Relaxed structures: amorphous SiO2/HfO2 with an oxide layer of 75% Al and 25% Mg

Each slab has the added oxide between SiO2 below and HfO2 above. Learned potentials melted, quenched and relaxed it. DFT then relaxed only its middle, for up to 12 steps.

A slab (Al6Hf24Mg2O107Si24), relaxed in r2SCAN:
163
Lattice="10.5 0 0 0 10.5 0 0 0 29" pbc="T T F"
O 2.996 5.014 5.451
O 5.246 6.572 5.792
O 5.366 3.873 5.852
Si 4.455 5.193 6.154
O 0.257 4.085 6.416
O 7.318 8.254 6.387
Si 1.819 4.564 6.519
O 7.016 1.911 6.591
O 10.146 8.079 6.741
Si 5.887 7.631 6.877
O 3.101 0.407 6.972
O 2.465 3.141 7.04
Si 5.922 2.995 7.112
O 4.772 8.794 7.13
O 1.563 6.036 7.182
Si 8.675 8.676 7.224
O 8.685 10.321 7.273
Si 8.118 1.306 7.625
Si 0.922 7.451 7.621
O 2.119 8.527 7.559
Si 3.167 1.871 7.72
O 9.255 2.443 7.736
Si 3.418 9.474 7.705
O 4.248 5.209 7.812
O 4.739 2.2 7.868
Si 10.026 3.853 7.869
O 6.521 4.073 8.203
O 9.201 5.213 8.27
O 6.17 6.789 8.25
O 8.483 7.932 8.65
Si 5.619 5.339 8.722
O 7.323 1.287 9.04
O 0.644 3.569 9.023
O 0.328 7.123 9.115
O 2.486 1.594 9.176
Si 9.276 6.598 9.168
O 3.622 9.763 9.308
Si 2.654 0.259 10.118
O 5.113 5.747 10.241
O 1.334 9.956 10.509
Si 7.172 0.744 10.564
O 8.652 6.171 10.552
Si 0.864 3.445 10.664
O 6.153 9.977 10.754
O 0.12 2.062 11.006
O 8.651 0.315 11.095
O 2.367 3.279 11.326
O 3.645 0.414 11.4
O 6.567 1.868 11.475
O 0.33 4.762 11.521
Si 5.143 6.731 11.571
O 4.432 8.218 11.632
O 6.961 4.488 11.743
Si 4.855 9.84 11.714
Si 7.72 5.856 11.816
O 0.304 7.453 11.924
Al 0.96 9.072 11.948
Si 9.725 1.133 11.985
O 6.685 7.081 11.96
Al 6.209 3.143 12.503
Si 10.476 6.006 12.501
Si 2.926 3.074 12.841
O 4.545 5.825 12.764
O 0.071 10.453 12.775
O 4.524 2.721 12.968
O 8.877 5.865 12.979
O 9.172 2.134 13.074
O 2.056 8.953 13.309
O 4.997 10.193 13.316
O 2.411 1.726 13.624
O 2.666 4.401 13.738
O 0.422 6.011 14.103
Al 4.092 1.032 14.215
O 6.844 3.202 14.15
Si 3.809 5.494 14.195
Mg 3.94 8.712 14.306
Al 8.449 2.555 14.543
Mg 1.458 7.552 14.545
Hf 1.273 0.101 14.565
O 3.199 6.871 14.721
O 7.29 6.361 14.996
Hf 9.183 5.768 15.231
O 3.124 10.341 15.165
O 9.18 3.93 15.288
O 4.792 4.817 15.285
O 7.821 8.916 15.334
O 7.982 1.132 15.396
Al 5.739 3.382 15.487
O 4.891 1.821 15.6
O 0.433 8.888 15.558
Si 6.803 7.678 15.737
O 5.305 8.272 15.692
O 0.382 1.256 15.871
Si 7.77 10.302 16.163
O 6.418 3.288 17.148
O 9.34 6.663 17.121
O 6.489 10.33 17.202
O 6.9 7.461 17.361
Hf 10.43 8.435 17.437
O 8.938 10.19 17.358
Hf 10.319 1.38 17.738
Hf 5.109 1.6 17.71
O 9.248 3.014 17.674
O 4.01 3.431 17.7
O 4.004 10.303 17.672
O 4.338 6.56 17.802
O 1.578 7.51 17.758
Hf 5.097 8.518 17.857
Al 5.047 4.903 18.081
O 0.814 9.989 18.403
O 1.548 1.805 18.639
O 6.64 5.133 18.817
Hf 7.84 3.335 18.919
O 1.53 4.982 18.906
Hf 2.694 6.587 19.048
Hf 8.049 6.652 18.959
O 6.616 1.558 19.093
Hf 2.595 3.402 19.142
Hf 7.691 10.267 19.143
Hf 2.613 10.419 19.097
O 9.112 8.438 19.372
O 6.358 8.767 19.391
O 3.903 1.537 19.544
O 3.588 8.538 19.484
O 9.142 1.305 19.57
O 4.031 4.953 19.633
O 9.032 5.013 19.568
O 2.692 3.241 21.195
O 7.942 3.24 21.188
O 2.704 6.751 21.192
O 7.955 6.751 21.183
O 2.69 10.263 21.197
O 7.941 10.263 21.186
O 5.22 3.247 21.392
O 10.472 3.247 21.393
O 10.482 6.75 21.383
O 5.23 6.751 21.38
O 5.219 10.253 21.392
O 10.472 10.254 21.393
Hf 4.103 1.5 21.683
Hf 9.355 1.499 21.676
Hf 4.115 4.999 21.674
Hf 9.368 4.998 21.67
Hf 4.115 8.501 21.676
Hf 9.368 8.5 21.668
Hf 1.447 3.246 22.783
Hf 6.698 3.246 22.776
Hf 1.453 6.749 22.777
Hf 6.705 6.75 22.768
Hf 1.445 10.251 22.784
Hf 6.698 10.252 22.775
O 2.749 4.999 23.147
O 8 4.998 23.138
O 2.749 8.502 23.148
O 8 8.503 23.137
O 0.297 1.499 23.206
O 2.741 1.502 23.165
O 5.55 1.501 23.205
O 7.992 1.501 23.155
O 0.308 5.003 23.201
O 5.56 5.004 23.196
O 0.307 8.496 23.199
O 5.561 8.498 23.198

A slab (Al6Hf24Mg2O107Si24), relaxed in r2SCAN:
163
Lattice="10.5 0 0 0 10.5 0 0 0 29" pbc="T T F"
O 10.183 8.895 5.465
O 0.717 1.18 5.688
O 9.416 6.224 5.736
O 10.373 3.712 5.814
O 7.665 4.291 6.085
O 4.187 0.811 6.182
O 5.076 3.48 6.228
Si 9.2 7.764 6.231
Si 0.645 10.102 6.16
O 7.568 8.087 6.284
O 2.205 9.547 6.315
O 2.51 2.918 6.364
Si 9.216 4.729 6.389
Si 0.905 2.618 6.49
O 4.89 8.663 6.638
Si 3.995 2.358 6.756
Si 6.223 4.49 6.833
O 5.842 6.102 6.795
Si 3.746 9.859 6.856
Si 6.169 7.696 7.093
O 10.27 10.38 7.493
O 9.73 7.758 7.765
O 9.373 4.705 8.02
O 0.59 2.769 8.11
O 4.166 2.169 8.377
O 6.368 3.982 8.361
Si 9.988 9.17 8.507
O 3.679 10.112 8.476
O 6.127 0.39 8.658
O 6.428 7.874 8.717
Si 10.389 3.931 9.032
Si 4.596 0.791 9.139
O 0.977 9.071 9.127
O 8.571 9.499 9.184
Si 7.471 0.133 9.565
O 8.388 1.428 9.768
O 1.051 4.8 9.752
Si 6.16 4.286 9.908
O 6.762 5.73 10.172
Si 6.526 7.309 10.237
O 9.57 3.501 10.349
O 4.614 4.199 10.354
O 4.509 0.913 10.735
Si 1.2 8.636 10.712
Si 8.413 2.562 10.93
O 6.933 3.238 10.871
O 0.933 7.064 10.878
O 5.028 7.617 10.854
O 6.848 10.301 11.024
O 7.767 7.828 11.079
O 2.723 8.986 11.095
Si 1.236 5.515 11.197
O 2.742 5.31 11.693
Si 5.543 0.259 11.818
O 0.102 9.318 11.775
Si 4.138 4.564 11.858
Si 4.012 8.343 11.86
Al 8.931 8.468 12.159
O 8.659 2.068 12.441
O 0.331 5.038 12.466
O 5.265 5.427 12.604
O 4.824 9.551 12.566
O 3.954 3.202 12.752
O 8.283 4.849 12.905
O 5.881 1.314 12.985
O 3.438 7.507 13.103
O 9.546 7.234 13.184
O 8.153 9.597 13.215
Si 9.601 5.663 13.338
Al 6.669 5.024 13.467
Si 4.957 2.443 13.749
Mg 0.629 10.043 13.714
Al 7.815 2.288 13.932
O 6.321 3.34 14.091
O 2.581 9.583 14.541
O 1.03 1.403 14.615
Si 3.143 8.022 14.613
Si 8.24 9.785 14.78
O 6.952 5.94 14.927
O 4.162 1.827 14.982
O 9.842 5.404 14.995
O 7.827 0.886 15.058
O 1.832 7.198 15.087
O 9.83 9.569 15.163
O 8.669 3.164 15.317
Mg 0.202 3.021 15.41
O 4.441 7.776 15.536
Hf 2.505 0.812 15.682
O 7.245 8.931 15.745
O 4.615 4.963 15.779
O 1.618 4.22 15.896
Al 5.531 6.458 15.881
Hf 0.862 6.078 16.289
Hf 8.093 5.013 16.424
Hf 3.352 4.181 16.929
Hf 8.281 1.834 16.982
Al 10.202 9.392 16.953
O 1.286 10.256 16.985
O 10.162 7.568 17.056
O 2.78 2.086 17.274
O 6.639 6.242 17.33
O 10.121 2.536 17.412
O 7.159 3.565 17.419
O 8.817 10.442 17.386
O 2.571 5.968 17.565
Hf 6.91 9.555 17.597
O 6.445 1.028 17.767
O 9.687 5.178 17.822
O 5.442 8.487 18.331
O 4.463 3.603 18.64
Al 1.493 9.982 18.729
O 2.837 8.941 18.811
O 7.963 8.409 18.882
O 0.01 9.135 18.903
Hf 6.151 2.485 19.138
Hf 9.982 3.501 19.117
Hf 9.761 7.302 19.126
Hf 6.442 7.032 19.209
Hf 2.919 7.117 19.236
Hf 2.889 2.291 19.306
O 8.239 2.292 19.322
O 1.404 3.647 19.344
O 1.459 0.898 19.712
O 1.067 6.492 19.746
O 4.663 1.253 19.778
O 8.202 6.047 19.8
O 4.654 6.237 19.773
O 2.924 2.288 21.382
O 6.424 2.285 21.383
O 9.93 2.29 21.384
O 2.923 7.537 21.381
O 6.427 7.534 21.378
O 9.935 7.54 21.381
O 2.921 5.01 21.579
O 6.423 5.008 21.575
O 9.924 5.011 21.575
O 2.925 10.261 21.582
O 6.424 10.258 21.576
O 9.926 10.261 21.581
Hf 1.175 0.876 21.868
Hf 4.674 0.874 21.867
Hf 8.174 0.872 21.867
Hf 1.173 6.127 21.865
Hf 4.672 6.122 21.861
Hf 8.173 6.123 21.863
Hf 2.92 3.537 22.967
Hf 6.421 3.536 22.967
Hf 9.924 3.539 22.968
Hf 2.925 8.786 22.967
Hf 6.424 8.784 22.965
Hf 9.927 8.788 22.969
O 1.174 2.246 23.34
O 4.672 2.241 23.34
O 8.17 2.241 23.339
O 1.174 7.494 23.341
O 4.675 7.489 23.334
O 8.175 7.491 23.334
O 1.17 4.688 23.394
O 4.672 4.682 23.389
O 8.172 4.683 23.39
O 1.176 9.936 23.397
O 4.676 9.931 23.392
O 8.172 9.932 23.393

A slab (Al6Hf24Mg2O107Si24), relaxed in r2SCAN:
163
Lattice="10.5 0 0 0 10.5 0 0 0 29" pbc="T T F"
O 1.71 0.561 5.497
O 2.025 3.406 5.625
O 8.828 3.955 5.936
O 2.77 6.049 5.887
O 9.518 6.581 5.877
O 4.935 7.755 6
O 2.35 8.626 6.005
O 10.242 9.147 5.971
Si 1.447 2 6.218
O 10.325 1.927 6.341
Si 1.227 9.735 6.34
O 7.623 1.511 6.446
Si 3.375 7.465 6.455
Si 2.111 4.739 6.601
O 7.717 8.217 6.552
Si 8.882 2.516 6.713
Si 9.522 5.212 6.72
Si 9.323 7.994 6.659
Si 6.15 8.318 6.971
O 0.576 4.932 7.099
O 5.924 9.937 7.064
Si 6.875 0.625 7.612
O 2.175 1.933 7.675
O 3.033 4.495 7.896
O 1.116 10.161 7.93
O 8.635 5.38 8.087
O 3.365 7.484 8.081
O 9.944 7.774 8.165
O 8.842 2.826 8.311
O 5.944 7.46 8.351
O 8.086 10.448 8.457
O 5.98 1.523 8.604
Si 1.67 0.915 8.828
Si 8.258 4.146 9.062
Si 4.543 7.228 9.17
O 6.67 3.954 9.286
Si 3.507 4.535 9.457
Si 5.863 2.649 9.722
O 4.564 5.736 9.728
O 2.626 0.023 9.838
O 0.663 1.846 9.77
Si 9.777 7.65 9.758
O 4.327 3.157 9.914
Si 7.736 0.491 10.096
O 4.453 8.509 10.167
O 0.089 6.37 10.263
O 8.245 7.445 10.294
O 9.148 3.724 10.433
O 2.241 4.939 10.361
O 10.274 9.058 10.448
O 6.947 1.824 10.639
O 2.175 7.753 10.661
O 6.988 9.719 10.697
Si 10.087 2.436 10.847
Si 3.066 9.172 10.781
O 9.176 0.809 10.982
Si 1.541 6.295 11.004
Si 7.475 8.345 11.39
Si 9.893 9.87 11.789
O 6.328 7.501 12.132
O 0.093 2.699 12.323
O 3.168 9.659 12.269
O 1.414 6.01 12.55
O 8.653 8.97 12.451
O 0.367 10.296 12.91
O 6.898 4.528 12.995
O 6.725 1.791 13.081
O 4.496 3.169 13.369
Si 6.128 3.206 13.495
Si 5.847 8.023 13.633
O 6.331 9.543 13.602
Mg 2.137 10.217 13.758
Al 0.727 2.643 13.93
O 2.252 1.767 14.029
Al 0.713 5.834 14.089
O 9.473 6.036 14.058
Al 6.19 0.61 14.24
O 4.384 7.765 14.183
Si 3.744 2.229 14.505
Hf 7.677 5.523 14.537
O 7.053 7.427 14.601
Mg 8.21 9.13 14.567
O 4.547 0.853 14.738
O 1.042 4.19 14.8
O 6.467 3.147 15.133
O 10.268 1.844 15.209
O 1.656 6.931 15.155
O 7.62 0.5 15.312
O 5.316 5.532 15.466
O 3.709 3.094 15.872
Hf 3.892 6.908 15.935
O 1.363 9.883 15.857
Hf 8.333 2.205 16.041
O 8.435 4.348 16.006
O 9.34 8.671 16.067
Al 0.649 0.875 16.468
Hf 0.768 8.044 16.565
Hf 5.323 3.998 16.721
Hf 1.383 4.085 16.896
O 3.185 5.269 17.054
O 1.791 1.99 17.288
O 0.13 5.732 17.298
O 5.1 7.635 17.275
O 6.887 2.407 17.42
O 9.558 0.655 17.465
O 10 3.219 17.633
O 2.453 7.65 17.629
Al 8.882 9.416 17.623
O 6.764 5.452 17.763
Hf 8.745 4.907 18.005
O 7.439 8.798 18.322
O 10.277 8.611 18.433
O 4.729 3.411 18.623
Hf 6.331 7.211 18.725
O 2.077 4.086 18.916
Hf 2.796 6.151 18.929
Hf 2.859 2.255 19.172
Hf 9.667 2.01 19.259
Hf 6.307 2.265 19.318
O 8.228 3.56 19.418
O 8.505 6.44 19.457
Al 10.023 7.368 19.596
O 8.011 0.997 19.717
O 4.602 1.155 19.698
O 1.082 1.324 19.73
O 4.628 6.358 19.695
O 0.996 6.437 19.786
O 2.861 2.333 21.366
O 6.361 2.34 21.372
O 9.854 2.337 21.36
O 2.869 7.581 21.362
O 6.376 7.588 21.366
O 9.86 7.583 21.357
O 2.866 5.054 21.562
O 6.365 5.061 21.569
O 9.864 5.054 21.558
O 2.868 10.306 21.554
O 6.366 10.31 21.561
O 9.862 10.309 21.55
Hf 1.113 0.921 21.839
Hf 8.114 0.928 21.846
Hf 1.115 6.167 21.843
Hf 8.118 6.176 21.848
Hf 4.616 0.924 21.852
Hf 4.616 6.172 21.851
Hf 9.861 3.584 22.95
Hf 2.867 8.835 22.944
Hf 9.866 8.837 22.94
Hf 2.861 3.583 22.954
Hf 6.363 3.59 22.958
Hf 6.371 8.838 22.95
O 1.106 2.287 23.315
O 4.609 2.29 23.328
O 8.114 2.295 23.324
O 1.115 7.54 23.31
O 4.621 7.541 23.32
O 8.125 7.544 23.323
O 1.113 4.731 23.378
O 4.61 4.733 23.382
O 8.115 4.738 23.379
O 1.117 9.981 23.365
O 4.616 9.981 23.374
O 8.119 9.988 23.372

A slab (Al6Hf24Mg2O107Si24), relaxed in r2SCAN:
163
Lattice="10.5 0 0 0 10.5 0 0 0 29" pbc="T T F"
O 8.546 9.016 5.487
O 9.991 1.163 5.684
O 8.214 6.169 5.717
O 1.482 3.083 6.112
O 9.409 3.753 6.13
Si 9.007 10.452 6.239
O 6.736 4.058 6.313
Si 7.879 7.685 6.251
O 2.165 5.665 6.396
O 6.249 7.796 6.406
O 7.59 0.715 6.455
Si 10.462 2.546 6.473
Si 8.198 4.75 6.56
O 4.088 3.887 6.733
O 3.49 7.952 6.699
Si 2.477 4.132 6.881
O 5.176 10.099 6.922
Si 4.969 8.501 7.144
Si 2.273 7.023 7.294
O 0.841 7.789 7.343
Si 5.566 3.624 7.361
Si 6.334 0.602 7.474
O 9.816 9.944 7.564
O 5.664 2.043 7.674
O 8.616 7.689 7.688
O 10.492 2.224 8.056
Si 10.016 8.405 8.065
O 8.33 4.993 8.177
O 2.137 4.033 8.465
O 4.992 8.235 8.733
O 6.987 0.029 8.839
O 5.89 4.426 8.76
O 2.608 6.528 8.819
Si 1.308 2.656 9.043
O 2.535 1.56 9.171
Si 7.31 4.896 9.441
O 10.218 8.276 9.669
O 0.243 5.648 10.177
Si 1.821 6.04 10.185
Si 5.001 8.752 10.221
O 3.957 9.984 10.152
O 1.255 10.197 10.264
Si 2.691 0.461 10.373
O 6.762 6.128 10.425
Si 7.379 10.386 10.379
O 0.677 2.77 10.496
O 8.409 4.241 10.487
O 8.986 10.302 10.613
Si 10.395 9.492 10.715
O 2.678 4.796 10.788
O 6.489 9.092 10.78
O 4.517 7.505 11.111
Si 9.546 5.183 11.232
O 6.89 1.09 11.324
O 1.96 7.201 11.405
O 2.92 0.995 11.855
O 8.797 6.492 11.882
O 4.744 3.615 12.009
Si 7.162 6.381 12.032
Al 0.603 3.019 12.179
Si 3.339 4.369 12.186
Si 3.408 7.233 12.21
O 0.062 9.287 12.345
O 10.155 4.382 12.477
O 2.26 3.362 12.932
O 6.805 5.027 12.863
O 3.545 5.794 12.947
Si 6.841 0.997 12.95
O 6.562 7.561 12.988
O 0.56 1.508 13.155
Al 2.395 1.6 13.342
Si 5.812 3.828 13.253
O 3.374 8.368 13.337
Al 9.991 0.115 13.414
O 8.316 0.534 13.515
O 6.657 2.491 13.468
O 5.766 10.436 13.496
Mg 1.365 8.44 13.587
Hf 5.586 8.631 14.366
O 4.892 4.072 14.527
O 2.946 1.072 14.847
O 10.163 9.833 14.967
O 4.897 6.951 15.429
O 1.659 8.122 15.439
Mg 8.282 0.197 15.521
O 6.969 9.153 15.739
Al 4.638 5.181 15.801
O 3.978 9.32 15.9
Al 3.243 7.493 16.008
O 2.916 5.604 16.126
Si 3.176 0.198 16.169
O 7.379 1.659 16.342
Hf 0.406 9.024 16.755
O 1.682 0.126 16.929
O 5.851 4.591 17.016
O 9.057 10.153 17.344
O 3.809 1.146 17.36
O 0.405 7.095 17.502
O 0.7 3.828 17.612
O 8.342 7.344 17.714
Hf 7.209 9.119 17.745
O 3.002 7.427 17.778
Hf 6.901 2.592 17.867
O 8.256 4.133 17.856
Hf 1.851 5.578 17.944
Hf 1.989 2.256 18.027
O 3.185 3.874 18.168
Hf 6.976 5.838 18.184
O 5.869 7.695 18.186
O 6.259 0.227 18.484
O 0.276 9.183 18.983
O 0.273 1.888 19.094
O 5.337 2.618 19.244
Hf 9.74 3.809 19.154
Hf 9.739 7.29 19.213
Hf 9.556 0.263 19.274
Hf 4.506 0.648 19.291
Hf 4.239 7.389 19.29
O 8.261 2.108 19.524
Al 4.378 4.13 19.505
O 0.299 5.543 19.471
O 5.474 5.546 19.489
O 2.984 5.744 19.747
O 8.231 9.159 19.718
O 3.643 9.298 19.659
O 2.847 1.881 19.757
O 8.267 5.755 19.774
O 4.203 0.422 21.366
O 9.455 0.424 21.375
O 4.202 3.926 21.368
O 9.452 3.927 21.375
O 4.204 7.425 21.367
O 9.454 7.423 21.374
O 1.675 0.429 21.566
O 6.927 0.431 21.566
O 1.673 3.929 21.563
O 6.926 3.93 21.566
O 1.676 7.428 21.565
O 6.928 7.43 21.568
Hf 2.789 2.18 21.851
Hf 8.041 2.18 21.858
Hf 2.79 5.679 21.851
Hf 8.042 5.68 21.86
Hf 2.791 9.179 21.852
Hf 8.043 9.18 21.859
Hf 0.207 0.428 22.958
Hf 5.454 0.428 22.952
Hf 0.207 3.928 22.957
Hf 5.454 3.928 22.952
Hf 0.207 7.428 22.957
Hf 5.454 7.429 22.953
O 4.16 2.177 23.322
O 9.411 2.18 23.331
O 4.161 5.68 23.323
O 9.412 5.68 23.333
O 4.161 9.176 23.324
O 9.413 9.176 23.332
O 1.353 2.18 23.379
O 6.601 2.179 23.38
O 1.354 5.678 23.378
O 6.601 5.678 23.38
O 1.353 9.18 23.378
O 6.601 9.181 23.379

A slab (Al6Hf24Mg2O107Si24), relaxed in r2SCAN:
163
Lattice="10.5 0 0 0 10.5 0 0 0 28" pbc="T T F"
O 1.194 2.421 5.122
O 9.444 0.815 5.482
O 3.773 2.955 5.547
O 1.853 4.984 5.505
O 1.628 7.661 5.6
Si 2.246 3.444 5.84
O 3.962 6.274 5.826
O 5.391 8.342 5.756
O 7.312 9.922 5.781
O 5.031 0.62 5.896
Si 0.433 1.247 5.944
O 1.341 10.381 5.901
O 9.752 8.802 6.071
Si 2.404 6.354 6.195
O 6.418 5.698 6.327
Si 0.856 8.887 6.338
Si 8.786 10.09 6.333
Si 5.823 9.786 6.37
Si 4.861 2.137 6.454
O 6.269 3.005 6.466
Si 5.295 6.881 6.47
Si 6.443 4.4 7.319
O 0.125 1.775 7.447
O 2.088 3.343 7.439
O 2.34 6.485 7.824
O 1.108 8.76 7.936
O 8.699 10.322 7.949
O 4.353 1.982 8.006
O 5.719 9.681 7.998
O 5.27 7.155 8.072
O 5.158 4.375 8.315
Si 0.986 2.712 8.427
O 7.704 4.504 8.35
Si 1.553 7.498 8.838
Si 5.941 8.342 8.927
O 0.121 3.906 9.075
Si 4.636 3.088 9.197
O 0.277 6.59 9.232
O 7.535 8.282 9.206
Si 8.441 9.634 9.38
O 1.642 1.741 9.561
Si 7.917 4.41 9.963
Si 0.155 5.202 10.02
O 5.682 2.264 10.139
O 9.775 9.195 10.141
O 7.579 0.256 10.181
O 3.558 3.741 10.248
O 1.893 8.392 10.162
O 5.167 8.425 10.339
O 8.091 2.872 10.48
O 9.17 5.187 10.615
Si 7.047 1.661 10.747
O 6.672 5.198 10.672
O 3.564 6.388 10.76
O 1.376 5.05 11.035
Si 0.618 8.992 11.031
Si 1.892 1.286 11.094
Si 2.981 4.937 11.215
O 3.349 0.791 11.509
Si 4.359 7.616 11.502
O 0.889 0.023 11.584
O 1.338 2.414 12.107
Si 6.731 5.876 12.139
O 0.42 7.972 12.22
O 6.948 1.367 12.361
O 5.42 6.77 12.432
O 8.005 6.816 12.456
O 3.605 8.633 12.471
O 3.211 4.766 12.819
Al 3.527 10.305 12.955
O 7.347 9.219 13.06
O 6.714 4.688 13.239
Si 6.699 0.145 13.436
Hf 0.442 1.705 13.699
O 9.264 2.773 13.665
O 0.275 5.412 13.741
Al 0.319 7.201 13.717
Si 7.936 7.829 13.73
O 5.088 0.212 13.755
Al 7.686 3.486 14.09
Al 2.102 5.022 14.133
O 2.292 0.35 14.201
O 9.385 7.901 14.43
O 1.853 7.049 14.633
O 7.355 0.593 14.835
O 1.178 3.32 14.776
Mg 5.276 4.921 14.803
O 6.946 7.241 14.88
Al 10.158 4.377 15.012
O 10.292 0.382 15.13
O 6.236 3.13 15.054
Mg 5.201 1.476 15.325
O 8.493 4.273 15.55
O 3.232 4.827 15.562
Al 8.69 0.229 15.903
Hf 1.974 0.104 16.204
O 3.41 1.837 16.279
O 3.194 8.915 16.344
O 0.539 5.089 16.524
Hf 2.029 7.329 16.57
O 6.064 5.367 16.691
O 0.75 8.874 16.748
Hf 2.163 3.476 16.803
O 5.747 8.898 16.774
Hf 7.059 7.5 16.851
O 8.456 9.255 16.928
O 8.578 1.636 16.998
O 0.998 1.8 16.998
Hf 7.165 3.331 17.038
O 5.93 1.764 17.085
O 3.469 6.869 17.934
O 8.739 6.892 17.933
O 3.142 0.103 18.156
O 3.543 3.706 18.216
Hf 9.924 8.717 18.226
Hf 4.455 8.953 18.193
Hf 4.455 1.664 18.323
Hf 10.026 2.002 18.315
O 8.753 3.781 18.294
Hf 9.993 5.345 18.297
Hf 4.81 5.37 18.303
O 0.809 3.66 18.729
O 0.724 7.069 18.658
O 5.955 7.117 18.731
O 0.082 0.075 18.762
O 6.051 3.695 18.779
O 5.621 0.036 18.895
O 4.712 1.85 20.412
O 9.962 1.852 20.41
O 4.711 5.353 20.411
O 9.961 5.354 20.409
O 4.711 8.851 20.41
O 9.961 8.854 20.409
O 1.99 1.845 20.607
O 7.239 1.846 20.607
O 1.989 5.343 20.606
O 7.24 5.344 20.608
O 1.989 8.845 20.606
O 7.239 8.845 20.606
Hf 0.876 0.095 20.895
Hf 6.126 0.094 20.894
Hf 0.877 3.595 20.894
Hf 6.127 3.596 20.896
Hf 0.877 7.095 20.893
Hf 6.127 7.095 20.895
Hf 3.462 1.844 21.996
Hf 8.713 1.845 21.996
Hf 3.462 5.344 21.996
Hf 8.713 5.345 21.994
Hf 3.463 8.843 21.994
Hf 8.712 8.845 21.995
O 2.317 0.094 22.421
O 4.758 0.096 22.367
O 7.567 0.095 22.419
O 10.008 0.1 22.368
O 2.316 3.593 22.421
O 4.757 3.599 22.367
O 7.567 3.595 22.423
O 10.008 3.6 22.365
O 2.317 7.093 22.419
O 4.758 7.099 22.368
O 7.568 7.095 22.42
O 10.008 7.1 22.365

A slab (Al6Hf24Mg2O107Si24), relaxed in r2SCAN:
163
Lattice="10.5 0 0 0 10.5 0 0 0 28" pbc="T T F"
O 4.05 3.231 5.046
O 6.595 4.036 5.119
O 1.349 4.02 5.299
O 7.47 6.649 5.309
O 6.12 1.372 5.456
O 3.249 5.728 5.529
O 5.039 7.69 5.464
Si 5.555 2.891 5.631
O 9.084 4.483 5.717
O 6.96 9.418 5.666
Si 2.902 4.169 5.779
Si 7.578 5.099 5.883
Si 6.583 7.89 5.946
O 8.576 0.774 6.137
Si 0.034 3.964 6.283
Si 3.808 7.034 6.293
Si 7.029 0.372 6.392
O 2.605 8.134 6.403
O 0.534 10.145 6.635
O 0.008 2.388 6.671
Si 9.966 0.881 6.947
O 5.448 2.96 7.237
Si 1.488 8.949 7.289
O 2.979 3.756 7.37
O 6.995 5.216 7.418
O 0.316 5.029 7.475
O 6.71 7.757 7.57
O 4.504 6.445 7.667
O 0.514 7.755 7.845
O 6.599 0.377 8.016
Si 6.077 6.374 8.137
Si 4.164 3.02 8.194
O 2.411 9.719 8.374
O 9.461 0.794 8.477
Si 0.559 6.25 8.486
O 3.743 1.508 8.603
Si 2.618 0.555 9.274
O 1.245 1.438 9.46
O 4.646 3.847 9.473
Si 6.939 0.016 9.557
O 1.765 6.41 9.618
O 6.031 6.097 9.721
O 9.949 6.068 9.717
Si 10.191 1.316 9.828
O 8.066 9.376 9.949
O 7.415 1.395 10.239
O 5.524 10.217 10.219
Si 5.644 4.686 10.44
O 9.57 2.685 10.487
O 7.12 3.968 10.639
O 0.063 8.298 10.741
O 3.048 0.163 10.765
Si 0.576 6.716 10.778
Si 7.979 2.683 10.966
Si 9.269 9.195 11.044
O 9.941 0.265 11.097
Si 4.553 0.296 11.381
O 4.91 4.728 11.848
O 4.761 1.814 11.872
O 0.906 6.214 12.245
O 8.69 8.796 12.486
O 4.753 9.715 12.536
O 8.045 2.341 12.589
Al 4.603 3.293 12.763
Mg 9.869 1.318 12.862
O 2.486 8.342 13.069
Si 3.732 9.146 13.635
Al 1.444 7.102 13.699
Si 7.499 3.008 14.04
O 5.907 3.307 13.997
O 3.359 3.477 14.044
Si 9.281 8.852 14.038
O 0.131 2.59 14.076
O 9.874 10.368 14.11
O 8.405 4.289 14.341
O 3.154 0.013 14.357
O 10.452 7.793 14.358
Al 1.695 3.189 14.588
O 4.617 8.345 14.692
O 2.506 6.393 15.029
O 8.024 8.751 15.07
O 7.787 1.925 15.225
Al 4.689 3.611 15.506
Al 9.687 3.808 15.493
O 0.885 4.488 15.534
O 5.141 5.402 15.551
Al 4.227 6.944 15.565
Si 3.421 0.841 15.681
Mg 9.811 0.898 15.702
O 4.724 1.775 15.811
O 2.118 1.86 15.756
O 10.074 2.516 16.75
O 6.003 3.564 16.948
O 3.343 3.877 16.942
O 8.588 4.417 16.882
Hf 6.807 5.518 16.897
O 5.769 7.39 16.887
Hf 7.293 8.847 16.892
O 8.482 0.147 17.026
Hf 1.966 5.557 16.966
O 3.275 10.377 17.015
Hf 6.882 1.646 17.135
O 3.257 7.31 17.137
O 5.954 10.392 17.122
O 0.682 0.132 17.205
O 8.258 7.048 17.15
O 0.675 7.042 17.492
Hf 1.708 8.895 17.634
Hf 1.506 2.322 17.71
O 0.86 4.24 18.181
Hf 9.442 3.617 18.59
Hf 4.507 3.683 18.647
O 5.739 5.435 18.646
Hf 4.562 0.016 18.687
Hf 9.679 0.182 18.682
O 5.496 1.851 18.738
Hf 4.577 7.165 18.716
Hf 9.501 7.242 18.683
O 8.142 1.977 18.887
O 3.151 5.467 19.047
O 8.282 8.921 18.964
O 0.283 8.954 19.029
O 2.999 2.045 19.055
O 5.54 8.86 19.102
O 2.988 8.974 19.138
O 0.209 1.884 19.157
O 8.611 5.437 19.202
O 4.169 0.189 20.776
O 9.418 0.19 20.769
O 4.167 3.685 20.777
O 9.416 3.687 20.771
O 4.164 7.183 20.77
O 9.414 7.185 20.765
O 1.639 0.188 20.97
O 6.886 0.184 20.967
O 1.636 3.686 20.971
O 6.886 3.684 20.969
O 1.633 7.186 20.96
O 6.884 7.185 20.959
Hf 8 5.435 21.248
Hf 8 8.935 21.246
Hf 2.753 1.938 21.261
Hf 8.002 1.935 21.254
Hf 2.75 5.438 21.254
Hf 2.75 8.935 21.252
Hf 0.164 0.185 22.357
Hf 5.415 0.182 22.361
Hf 0.161 3.686 22.36
Hf 5.414 3.684 22.362
Hf 0.161 7.185 22.352
Hf 5.413 7.183 22.354
O 4.116 1.938 22.74
O 9.365 1.938 22.731
O 4.114 5.438 22.732
O 9.363 5.441 22.727
O 4.116 8.934 22.727
O 9.365 8.937 22.722
O 1.307 1.936 22.784
O 6.559 1.932 22.78
O 1.306 5.438 22.778
O 6.558 5.436 22.776
O 1.308 8.933 22.776
O 6.56 8.931 22.776
